Relaxed structures from a DFT study of AlH2(N(CH3)2) adsorbed on Al/Ir-terminated IrAl(110)

They can include metastable forms and reference structures, such as a clean host or a free molecule. Learned potentials proposed many of the starting structures, and made any amorphous part.

A slab (Al33C2H8Ir32N), relaxed in rev-vdW-DF2 with the first 32 atoms held:
76
Lattice="10.4141 0 0 -3.4714 9.8185 0 0 0 25" pbc="T T F"
Ir 0.868 1.227 6
Al 3.471 1.227 6
Ir 6.075 1.227 6
Al 8.678 1.227 6
Al 0 3.682 6
Ir 2.603 3.682 6
Al 5.207 3.682 6
Ir 7.81 3.682 6
Ir -0.868 6.136 6
Al 1.736 6.136 6
Ir 4.339 6.136 6
Al 6.943 6.136 6
Al -1.736 8.591 6
Ir 0.868 8.591 6
Al 3.471 8.591 6
Ir 6.075 8.591 6
Al 0 0 8.126
Ir 2.603 0 8.126
Al 5.207 0 8.126
Ir 7.81 0 8.126
Ir -0.868 2.455 8.126
Al 1.736 2.455 8.126
Ir 4.339 2.455 8.126
Al 6.943 2.455 8.126
Al -1.736 4.909 8.126
Ir 0.868 4.909 8.126
Al 3.471 4.909 8.126
Ir 6.075 4.909 8.126
Ir -2.603 7.364 8.126
Al 0 7.364 8.126
Ir 2.603 7.364 8.126
Al 5.207 7.364 8.126
Ir 0.826 1.25 10.225
Ir 6.08 1.218 10.198
Ir 2.599 3.69 10.197
Ir 7.846 3.657 10.216
Ir -0.861 6.134 10.193
Ir 4.335 6.136 10.197
Ir 0.868 8.591 10.194
Ir 6.064 8.599 10.206
Al 3.464 1.231 10.254
Al 8.679 1.205 10.318
Al 0.011 3.695 10.286
Al 5.209 3.684 10.272
Al 1.74 6.147 10.267
Al 6.943 6.135 10.251
Al -1.748 8.606 10.284
Al 3.465 8.583 10.262
Ir 2.624 0.025 12.266
Ir 4.314 2.45 12.267
Ir 0.89 4.947 12.276
Ir 6.083 4.933 12.264
Ir 7.805 7.34 12.26
Ir 2.608 7.38 12.279
Ir 7.808 0.009 12.353
Ir -0.865 2.475 12.44
Al 6.877 2.478 12.432
Al 1.727 2.452 12.463
Al -1.736 4.918 12.494
Al 3.493 4.918 12.513
Al -0.006 7.391 12.495
Al 5.213 7.395 12.496
Al 5.225 0.017 12.553
Al -3.368 9.725 12.898
H -0.795 2.776 14.054
Al 8.602 1.058 14.472
N 10.228 0.069 14.894
H 5.665 8.073 15.143
H 1.051 1.784 15.17
H 1.809 0.238 15.631
C 0.863 0.805 15.632
H 7.391 7.966 15.581
C 6.501 8.617 15.607
H 7.848 1.586 15.775
H 0.55 0.973 16.677
H 6.236 8.819 16.659

A slab (Al33C2H8Ir32N), relaxed in rev-vdW-DF2 with the first 32 atoms held:
76
Lattice="10.4141 0 0 -3.4714 9.8185 0 0 0 25" pbc="T T F"
Ir 0.868 1.227 6
Al 3.471 1.227 6
Ir 6.075 1.227 6
Al 8.678 1.227 6
Al 0 3.682 6
Ir 2.603 3.682 6
Al 5.207 3.682 6
Ir 7.81 3.682 6
Ir -0.868 6.136 6
Al 1.736 6.136 6
Ir 4.339 6.136 6
Al 6.943 6.136 6
Al -1.736 8.591 6
Ir 0.868 8.591 6
Al 3.471 8.591 6
Ir 6.075 8.591 6
Al 0 0 8.126
Ir 2.603 0 8.126
Al 5.207 0 8.126
Ir 7.81 0 8.126
Ir -0.868 2.455 8.126
Al 1.736 2.455 8.126
Ir 4.339 2.455 8.126
Al 6.943 2.455 8.126
Al -1.736 4.909 8.126
Ir 0.868 4.909 8.126
Al 3.471 4.909 8.126
Ir 6.075 4.909 8.126
Ir -2.603 7.364 8.126
Al 0 7.364 8.126
Ir 2.603 7.364 8.126
Al 5.207 7.364 8.126
Ir 0.861 1.234 10.194
Ir 6.121 1.199 10.237
Ir 2.595 3.686 10.194
Ir 7.807 3.683 10.199
Ir -0.87 6.139 10.199
Ir 4.296 6.161 10.225
Ir 0.91 8.557 10.237
Ir 6.037 8.624 10.225
Al 3.469 1.229 10.269
Al 8.691 1.256 10.281
Al -0.006 3.686 10.259
Al 5.206 3.681 10.26
Al 1.713 6.114 10.281
Al 6.941 6.137 10.271
Al -1.735 8.592 10.26
Al 3.473 8.59 10.3
Ir 2.568 0.003 12.271
Ir -0.855 2.505 12.285
Ir 4.324 2.487 12.271
Ir 0.825 4.88 12.285
Ir 6.053 4.903 12.27
Ir -2.605 7.387 12.27
Al 5.101 0.074 12.406
Al 5.265 7.323 12.4
Al 0.021 0.026 12.473
Ir 7.8 0.055 12.466
Al 6.929 2.503 12.522
Al 3.454 4.881 12.472
Al -0.05 7.36 12.522
Ir 2.548 7.355 12.465
Al 1.739 2.452 12.553
Al 8.642 4.935 12.552
H 8.461 0.032 13.975
H 2.79 6.739 13.974
Al 3.271 8.732 14.346
N 3.209 8.774 16.116
H 7.869 0.697 16.285
H 1.97 7.067 16.282
C 2.459 7.819 16.919
C 3.854 9.801 16.921
H 6.583 0.551 17.512
H 1.673 8.326 17.511
H 3.121 7.287 17.628
H 4.578 9.357 17.63

A slab (Al33C2H8Ir32N), relaxed in rev-vdW-DF2 with the first 32 atoms held:
76
Lattice="10.4141 0 0 -3.4714 9.8185 0 0 0 25" pbc="T T F"
Ir 0.868 1.227 6
Al 3.471 1.227 6
Ir 6.075 1.227 6
Al 8.678 1.227 6
Al 0 3.682 6
Ir 2.603 3.682 6
Al 5.207 3.682 6
Ir 7.81 3.682 6
Ir -0.868 6.136 6
Al 1.736 6.136 6
Ir 4.339 6.136 6
Al 6.943 6.136 6
Al -1.736 8.591 6
Ir 0.868 8.591 6
Al 3.471 8.591 6
Ir 6.075 8.591 6
Al 0 0 8.126
Ir 2.603 0 8.126
Al 5.207 0 8.126
Ir 7.81 0 8.126
Ir -0.868 2.455 8.126
Al 1.736 2.455 8.126
Ir 4.339 2.455 8.126
Al 6.943 2.455 8.126
Al -1.736 4.909 8.126
Ir 0.868 4.909 8.126
Al 3.471 4.909 8.126
Ir 6.075 4.909 8.126
Ir -2.603 7.364 8.126
Al 0 7.364 8.126
Ir 2.603 7.364 8.126
Al 5.207 7.364 8.126
Ir 0.91 1.194 10.237
Ir 6.038 1.26 10.225
Ir 2.649 3.653 10.237
Ir 7.804 3.688 10.194
Ir -0.876 6.141 10.194
Ir 4.336 6.137 10.199
Ir 0.825 8.615 10.225
Ir 6.073 8.594 10.199
Al 3.473 1.226 10.3
Al 8.679 1.229 10.26
Al -0.002 3.684 10.269
Al 5.22 3.711 10.281
Al 1.735 6.135 10.26
Al 6.937 6.141 10.259
Al -1.759 8.569 10.281
Al 3.47 8.592 10.271
Ir 7.81 0.023 12.27
Ir 9.511 2.458 12.271
Ir 0.853 4.942 12.271
Ir 6.088 4.959 12.285
Ir 7.768 7.335 12.285
Ir 2.582 7.357 12.27
Al 1.631 2.529 12.407
Al 1.794 9.777 12.399
Ir 4.329 2.51 12.465
Al 6.964 2.48 12.472
Al 3.458 4.957 12.522
Al -0.017 7.335 12.472
Ir -0.923 9.81 12.465
Al 6.893 9.815 12.522
Al -1.732 4.907 12.553
Al 5.17 7.39 12.552
H 4.992 2.487 13.973
H -0.681 9.192 13.973
Al 3.275 1.366 14.346
N 3.224 1.403 16.117
H 4.419 3.14 16.284
H -1.488 9.516 16.285
C 2.477 0.447 16.921
C 3.877 2.425 16.921
H 1.696 0.953 17.519
H 3.14 2.994 17.519
H 4.604 1.977 17.624
H -0.329 9.729 17.624

A slab (Al33C2H8Ir32N), relaxed in rev-vdW-DF2 with the first 32 atoms held:
76
Lattice="10.4141 0 0 -3.4714 9.8185 0 0 0 25" pbc="T T F"
Ir 0.868 1.227 6
Al 3.471 1.227 6
Ir 6.075 1.227 6
Al 8.678 1.227 6
Al 0 3.682 6
Ir 2.603 3.682 6
Al 5.207 3.682 6
Ir 7.81 3.682 6
Ir -0.868 6.136 6
Al 1.736 6.136 6
Ir 4.339 6.136 6
Al 6.943 6.136 6
Al -1.736 8.591 6
Ir 0.868 8.591 6
Al 3.471 8.591 6
Ir 6.075 8.591 6
Al 0 0 8.126
Ir 2.603 0 8.126
Al 5.207 0 8.126
Ir 7.81 0 8.126
Ir -0.868 2.455 8.126
Al 1.736 2.455 8.126
Ir 4.339 2.455 8.126
Al 6.943 2.455 8.126
Al -1.736 4.909 8.126
Ir 0.868 4.909 8.126
Al 3.471 4.909 8.126
Ir 6.075 4.909 8.126
Ir -2.603 7.364 8.126
Al 0 7.364 8.126
Ir 2.603 7.364 8.126
Al 5.207 7.364 8.126
Ir 0.913 1.199 10.237
Ir 6.068 1.234 10.194
Ir 2.6 3.683 10.199
Ir 7.802 3.687 10.194
Ir 4.337 6.14 10.199
Ir -0.911 6.161 10.226
Ir 0.831 8.624 10.225
Ir 6.117 8.558 10.237
Al 8.676 1.229 10.269
Al 3.484 1.256 10.281
Al -0.001 3.681 10.26
Al 5.201 3.686 10.259
Al 1.734 6.137 10.271
Al 6.92 6.115 10.281
Al -1.734 8.59 10.3
Al 3.472 8.592 10.26
Ir 7.775 0.003 12.271
Ir 4.352 2.505 12.285
Ir 9.531 2.487 12.271
Ir 0.846 4.903 12.27
Ir 6.032 4.88 12.285
Ir 2.602 7.387 12.27
Al 10.309 0.075 12.405
Al 0.058 7.323 12.4
Al 5.228 0.026 12.472
Ir 2.593 0.055 12.465
Al 1.722 2.503 12.522
Al 8.661 4.881 12.473
Al 5.157 7.36 12.522
Ir 7.755 7.356 12.466
Al 6.946 2.453 12.553
Al 3.434 4.935 12.552
H 3.256 0.031 13.973
H 7.998 6.74 13.975
Al -1.935 8.734 14.346
N -1.996 8.78 16.116
H 2.679 0.694 16.28
H 7.164 7.086 16.286
C -2.753 7.833 16.921
C -1.34 9.803 16.918
H 1.395 0.559 17.511
H 6.881 8.348 17.514
H -2.095 7.295 17.629
H -0.618 9.354 17.625

A slab (Al33C2H8Ir32N), relaxed in rev-vdW-DF2 with the first 32 atoms held:
76
Lattice="10.4141 0 0 -3.4714 9.8185 0 0 0 25" pbc="T T F"
Ir 0.868 1.227 6
Al 3.471 1.227 6
Ir 6.075 1.227 6
Al 8.678 1.227 6
Al 0 3.682 6
Ir 2.603 3.682 6
Al 5.207 3.682 6
Ir 7.81 3.682 6
Ir -0.868 6.136 6
Al 1.736 6.136 6
Ir 4.339 6.136 6
Al 6.943 6.136 6
Al -1.736 8.591 6
Ir 0.868 8.591 6
Al 3.471 8.591 6
Ir 6.075 8.591 6
Al 0 0 8.126
Ir 2.603 0 8.126
Al 5.207 0 8.126
Ir 7.81 0 8.126
Ir -0.868 2.455 8.126
Al 1.736 2.455 8.126
Ir 4.339 2.455 8.126
Al 6.943 2.455 8.126
Al -1.736 4.909 8.126
Ir 0.868 4.909 8.126
Al 3.471 4.909 8.126
Ir 6.075 4.909 8.126
Ir -2.603 7.364 8.126
Al 0 7.364 8.126
Ir 2.603 7.364 8.126
Al 5.207 7.364 8.126
Ir 0.876 1.222 10.194
Ir 6.078 1.226 10.199
Ir 2.611 3.675 10.194
Ir 7.765 3.71 10.237
Ir 4.377 6.104 10.226
Ir -0.91 6.17 10.237
Ir 0.87 8.588 10.199
Ir 6.118 8.567 10.226
Al 3.477 1.223 10.26
Al 8.68 1.228 10.26
Al 0.003 3.68 10.269
Al 5.194 3.653 10.281
Al 1.735 6.135 10.26
Al 6.941 6.138 10.3
Al -1.713 8.613 10.282
Al 3.473 8.59 10.271
Ir 2.647 0.029 12.285
Ir 7.833 0.006 12.27
Ir -0.853 2.421 12.27
Ir 4.326 2.404 12.285
Ir 0.904 4.906 12.271
Ir 2.605 7.341 12.27
Al -1.629 4.834 12.404
Al 5.149 7.405 12.4
Al 0.018 0.028 12.473
Al 6.956 2.407 12.522
Al 3.451 4.883 12.473
Ir 6.086 4.854 12.465
Ir -2.548 7.372 12.466
Al 0.05 7.367 12.522
Al 1.733 2.457 12.553
Al 1.773 9.792 12.552
H 5.424 4.881 13.974
H -2.79 7.985 13.976
Al 7.149 5.99 14.345
N 7.235 5.927 16.114
H 6.052 4.181 16.275
H -1.938 7.631 16.284
C 6.604 4.886 16.913
C -2.417 6.87 16.918
H 7.357 4.311 17.483
H -1.622 6.355 17.49
H 5.891 5.318 17.64
H 7.347 7.392 17.645

A slab (Al33C2H8Ir32N), relaxed in rev-vdW-DF2 with the first 32 atoms held:
76
Lattice="10.4141 0 0 -3.4714 9.8185 0 0 0 25" pbc="T T F"
Ir 0.868 1.227 6
Al 3.471 1.227 6
Ir 6.075 1.227 6
Al 8.678 1.227 6
Al 0 3.682 6
Ir 2.603 3.682 6
Al 5.207 3.682 6
Ir 7.81 3.682 6
Ir -0.868 6.136 6
Al 1.736 6.136 6
Ir 4.339 6.136 6
Al 6.943 6.136 6
Al -1.736 8.591 6
Ir 0.868 8.591 6
Al 3.471 8.591 6
Ir 6.075 8.591 6
Al 0 0 8.126
Ir 2.603 0 8.126
Al 5.207 0 8.126
Ir 7.81 0 8.126
Ir -0.868 2.455 8.126
Al 1.736 2.455 8.126
Ir 4.339 2.455 8.126
Al 6.943 2.455 8.126
Al -1.736 4.909 8.126
Ir 0.868 4.909 8.126
Al 3.471 4.909 8.126
Ir 6.075 4.909 8.126
Ir -2.603 7.364 8.126
Al 0 7.364 8.126
Ir 2.603 7.364 8.126
Al 5.207 7.364 8.126
Ir 0.866 1.23 10.199
Ir 6.032 1.252 10.225
Ir 2.646 3.648 10.237
Ir 7.773 3.714 10.225
Ir -0.875 6.143 10.194
Ir 4.385 6.108 10.237
Ir 0.859 8.596 10.194
Ir 6.071 8.592 10.199
Al 3.448 1.205 10.281
Al 8.677 1.228 10.271
Al 0.001 3.683 10.26
Al 5.209 3.68 10.3
Al 1.733 6.138 10.269
Al 6.956 6.165 10.281
Al -1.742 8.595 10.259
Al 3.47 8.59 10.26
Ir -0.869 2.477 12.27
Ir 0.832 4.912 12.271
Ir -2.591 7.414 12.285
Ir 2.588 7.396 12.271
Ir -0.911 9.789 12.285
Ir 4.317 9.812 12.27
Al 7.001 2.413 12.4
Al 3.366 4.984 12.405
Ir 4.284 2.446 12.465
Al 1.686 2.451 12.522
Al -1.715 4.935 12.473
Ir 6.065 4.964 12.466
Al 5.194 7.412 12.522
Al 1.718 9.79 12.472
Al 10.377 0.026 12.552
Al 0.003 7.361 12.553
H 4.527 1.829 13.974
H 6.725 4.94 13.975
Al 5.006 3.823 14.345
N 4.94 3.867 16.116
H 3.697 2.163 16.28
H 6.131 5.607 16.285
C 4.185 2.915 16.917
C 5.584 4.895 16.92
H 3.398 3.424 17.505
H 4.84 5.465 17.508
H 4.843 2.382 17.629
H 6.305 4.451 17.633
